Computed properties of In2ZrI6 (R-3)

In2ZrI6 was built from Tl2ZrBr6 (R-3; itself a constructed crystal) by replacing Tl by In, then replacing Br by I.

r2SCAN+rVV10: meta-GGA DFT (VASP), gave the structure
HSE06: hybrid DFT (VASP), at the r2SCAN+rVV10 geometry
rev-vdW-DF2: plane-wave DFT (VASP), relaxed for itself
HLE17: meta-GGA DFT (VASP), at the r2SCAN+rVV10 geometry

Computing times, on virtual CPUs of a shared AMD EPYC server
Method | k-points | One run
r2SCAN+rVV10 (VASP) | 4×4×4 | 3.9 min on 2 CPUs
rev-vdW-DF2 (VASP) | 4×4×4 | 2.8 min on 1 CPU
LAK (VASP) | 4×4×4 | 6.6 min on 1 CPU
HLE17 (VASP) | 4×4×4 | 25 min on 1 CPU
HSE06 (VASP) | 2×2×2 | 3.2 min on 4 CPUs
DSH (VASP) | 2×2×2 | 3.7 min on 4 CPUs
One run is the wall time to compute the 9-atom cell from scratch, at fixed geometry with those k-points, plus any analysis of its bands, orbitals and charges, which differs between methods. One run of DSH (VASP) leaves out the run for its permittivity.

Spin-orbit coupling is left out of the properties listed below, though the crystal holds I. The formation energy's elemental references include the I2 molecule. HLE17 is the meta-GGA TPSS with its exchange raised by a quarter and its correlation halved, for band gaps.

The crystal is trigonal (R-3). Its primitive cell in fractional coordinates:
a, b, c = 7.942, 7.942, 7.942 Å; α, β, γ = 60.93°, 60.93°, 60.93°
I 0.6613 0.8493 0.2335
I 0.3387 0.1507 0.7665
I 0.8493 0.2335 0.6613
I 0.1507 0.7665 0.3387
I 0.2335 0.6613 0.8493
I 0.7665 0.3387 0.1507
Zr 0 0 0
In 0.6982 0.6982 0.6982
In 0.3018 0.3018 0.3018

Zr has 6 I at 2.87 Å; In has 6 I at 3.40 to 3.43 Å.

Band gap (eV): r2SCAN+rVV10 gives 1.54, HSE06 gives 1.97, rev-vdW-DF2 gives 1.34, HLE17 gives 1.48
Formation energy (eV/atom): r2SCAN+rVV10 gives −1.097, rev-vdW-DF2 gives −1.048
Volume per atom (Å³): r2SCAN+rVV10 gives 40.19, rev-vdW-DF2 gives 40.14
Harmonic-mean electron mass (m_e): r2SCAN+rVV10 gives 1.471, rev-vdW-DF2 gives 1.465, HLE17 gives 1.872

In r2SCAN+rVV10 the gap is indirect; the valence edge is mainly I p and In s; the conduction edge is mainly Zr d.